Relaxed surfaces of RuSb3K4F24 (Pmmm)

Miller indices refer to the conventional cell with roughly a = 7.4 Å, b = 7.4 Å, c = 9.7 Å. A slab's termination, or an adsorbate's site, needn't be the most stable one. Unless it was free, the lattice is the bulk crystal's, which may come from another functional.

A (010) slab (48 F, 8 K, 2 Ru and 6 Sb atoms, net moment 6 μB), relaxed in r2SCAN with the first 26 atoms held:
64
Lattice="7.379 0 0 0 9.7073 0 0 0 30.4434" pbc="T T F"
F 1.788 0 13.375
Sb 3.689 0 13.375
F 5.591 0 13.375
K 0 2.406 13.375
F 2.344 3.525 13.375
F 5.035 3.525 13.375
Sb 3.689 4.854 13.375
F 2.344 6.182 13.375
F 5.035 6.182 13.375
K 0 7.301 13.375
F 3.689 1.328 14.721
F 3.689 8.38 14.721
F 0 4.854 15.167
F 3.689 4.854 15.276
F 0 1.31 15.742
F 0 8.397 15.742
Ru 0 0 17.069
F 1.874 0 17.069
F 5.505 0 17.069
K 3.689 2.428 17.069
F 1.343 3.524 17.069
F 6.036 3.524 17.069
Sb 0 4.854 17.069
F 1.343 6.183 17.069
F 6.036 6.183 17.069
K 3.689 7.28 17.069
F 0 4.854 7.824
F 0 1.306 8.334
F 0 8.401 8.334
Ru 0 0 9.637
F 1.894 0 9.639
F 5.485 0 9.639
K 3.689 2.307 9.697
F 1.367 3.533 9.724
F 6.012 3.533 9.724
Sb 0 4.854 9.696
F 1.367 6.174 9.724
F 6.012 6.174 9.724
K 3.689 7.401 9.697
F 0 1.304 10.984
F 0 8.403 10.984
F 3.689 4.854 11.474
F 0 4.854 11.6
F 3.689 1.326 12.028
F 3.689 8.381 12.028
F 0 1.311 18.394
F 0 8.396 18.394
F 3.689 4.854 18.817
F 0 4.854 18.97
F 3.689 1.306 19.445
F 3.689 8.401 19.445
K 0 2.302 20.73
F 2.322 3.534 20.689
F 5.057 3.534 20.689
Sb 3.689 4.854 20.722
F 2.322 6.173 20.689
F 5.057 6.173 20.689
K 0 7.405 20.73
F 1.766 0 20.804
Sb 3.689 0 20.819
F 5.613 0 20.804
F 3.689 1.34 22.13
F 3.689 8.368 22.13
F 3.689 4.854 22.593

A (102) slab (72 F, 12 K, 3 Ru and 9 Sb atoms, net moment 9 μB), relaxed in r2SCAN with the first 38 atoms held:
96
Lattice="7.3872 0 0 0 17.6643 0 0 0 29.3963" pbc="T T F"
F 1.326 16.114 12.59
F 6.061 16.114 12.59
F 0 0.736 12.654
F 3.694 0.663 12.702
F 2.348 2.982 12.766
F 5.039 2.982 12.766
F 0 6.149 13.312
F 3.694 10.69 13.506
K 0 3.586 13.685
Sb 0 8.002 13.684
F 1.901 8.002 13.684
F 5.486 8.002 13.684
K 0 12.417 13.684
Ru 0 16.834 13.684
F 3.694 5.313 13.863
F 0 9.855 14.057
F 2.348 13.022 14.603
F 5.039 13.022 14.603
F 0 15.268 14.714
F 3.694 15.34 14.667
F 1.326 17.554 14.779
F 6.061 17.554 14.779
F 3.694 3.065 15.341
F 0 7.61 15.534
K 3.694 0.492 15.695
F 1.792 4.919 15.712
Sb 3.694 4.919 15.712
F 5.595 4.919 15.712
K 3.694 9.347 15.729
Sb 3.694 13.752 15.712
F 0 2.229 15.89
F 3.694 6.773 16.083
F 1.326 9.949 16.645
F 6.061 9.949 16.645
F 0 12.235 16.709
F 3.694 12.163 16.757
F 2.348 14.481 16.821
F 5.039 14.481 16.821
F 0 14.814 7.842
F 1.311 5.11 8.338
F 6.076 5.11 8.338
F 0 7.345 8.957
F 0 12.536 9.23
Ru 0 5.564 9.552
Sb 0 14.389 9.666
K 0 1.178 9.767
K 0 9.99 9.805
F 3.694 11.313 9.788
F 1.894 14.436 9.756
F 5.494 14.436 9.756
F 0 16.257 10.068
F 0 3.802 10.238
F 2.384 1.465 10.535
F 5.003 1.465 10.535
F 3.694 3.835 10.641
F 1.334 6.009 10.8
F 6.053 6.009 10.8
F 3.694 9.168 11.305
F 0 13.878 11.497
Sb 3.694 11.038 11.644
K 3.694 15.478 11.579
Sb 3.694 2.254 11.658
K 3.694 6.574 11.652
F 1.785 11.03 11.662
F 5.603 11.03 11.662
F 0 8.41 11.837
F 3.694 12.896 11.977
F 0 0.01 17.402
F 3.694 4.511 17.559
Sb 0 1.864 17.749
F 1.909 1.875 17.731
F 5.478 1.875 17.731
K 0 6.317 17.718
Ru 0 10.666 17.738
K 0 15.101 17.852
F 3.694 16.716 17.914
F 0 3.732 18.102
F 2.351 6.889 18.599
F 5.036 6.889 18.599
F 0 9.104 18.732
F 1.298 11.43 18.849
F 6.09 11.43 18.849
F 3.694 9.122 19.097
F 3.694 14.329 19.334
F 0 1.576 19.603
K 3.694 2.92 19.592
K 3.694 11.733 19.605
F 1.8 16.15 19.654
Sb 3.694 16.197 19.744
F 5.587 16.15 19.654
Sb 3.694 7.36 19.861
F 3.694 0.383 20.188
F 3.694 5.548 20.461
F 2.354 7.851 21.075
F 5.034 7.851 21.075
F 3.694 15.764 21.565

A (012) slab (72 F, 12 K, 3 Ru and 9 Sb atoms, net moment 9 μB), relaxed in r2SCAN with the first 38 atoms held:
96
Lattice="7.379 0 0 0 17.6781 0 0 0 29.3725" pbc="T T F"
F 1.343 16.587 12.548
F 6.036 16.587 12.548
F 0 14.267 12.615
F 2.344 12.04 12.742
F 5.035 12.04 12.742
F 3.689 14.358 12.675
F 0 8.845 13.293
F 3.689 4.326 13.48
K 0 2.609 13.642
Ru 0 7.017 13.659
F 1.874 7.017 13.659
F 5.505 7.017 13.659
K 0 11.426 13.677
Sb 0 15.856 13.659
F 3.689 9.709 13.839
F 0 5.19 14.026
F 2.344 1.995 14.577
F 5.035 1.995 14.577
F 3.689 17.354 14.644
F 0 17.445 14.703
F 1.343 15.126 14.771
F 6.036 15.126 14.771
F 3.689 11.958 15.317
F 0 7.406 15.482
Sb 3.689 1.265 15.688
K 3.689 5.684 15.688
F 1.788 10.104 15.688
Sb 3.689 10.104 15.688
F 5.591 10.104 15.688
K 3.689 14.524 15.687
F 0 12.802 15.893
F 3.689 8.251 16.058
F 1.343 5.082 16.604
F 6.036 5.082 16.604
F 0 2.763 16.672
F 3.689 2.854 16.732
F 2.344 0.536 16.798
F 5.035 0.536 16.798
F 0 0.194 7.858
F 1.343 9.87 8.242
F 6.036 9.87 8.242
F 0 7.609 8.957
F 0 2.455 9.208
Sb 0 9.447 9.477
Ru 0 0.634 9.647
F 1.868 0.6 9.702
F 5.511 0.6 9.702
K 0 13.875 9.737
F 3.689 3.709 9.761
K 0 5.009 9.798
F 0 11.245 10.148
F 0 16.474 10.05
F 2.379 13.556 10.509
F 5 13.556 10.509
F 3.689 11.186 10.618
F 1.336 9.036 10.766
F 6.043 9.036 10.766
F 3.689 5.85 11.284
F 0 1.136 11.459
K 3.689 17.227 11.529
F 1.78 3.987 11.637
Sb 3.689 3.98 11.618
F 5.599 3.987 11.637
K 3.689 8.446 11.628
Sb 3.689 12.768 11.633
F 0 6.622 11.836
F 3.689 2.121 11.946
F 0 14.972 17.404
F 3.689 10.515 17.534
Sb 0 4.354 17.714
K 0 8.699 17.684
Ru 0 13.142 17.735
F 1.881 13.137 17.728
F 5.498 13.137 17.728
K 0 17.564 17.808
F 3.689 15.974 17.894
F 0 11.301 18.083
F 2.349 8.131 18.583
F 5.03 8.131 18.583
F 0 5.939 18.726
F 1.311 3.568 18.839
F 6.068 3.568 18.839
F 3.689 5.902 19.116
F 3.689 0.684 19.314
K 3.689 3.28 19.624
K 3.689 12.104 19.57
F 0 13.437 19.558
F 1.796 16.541 19.634
F 5.583 16.541 19.634
Sb 3.689 16.495 19.724
Sb 3.689 7.675 19.854
F 3.689 14.644 20.169
F 3.689 9.495 20.432
F 2.349 7.204 21.074
F 5.03 7.204 21.074
F 3.689 16.928 21.545
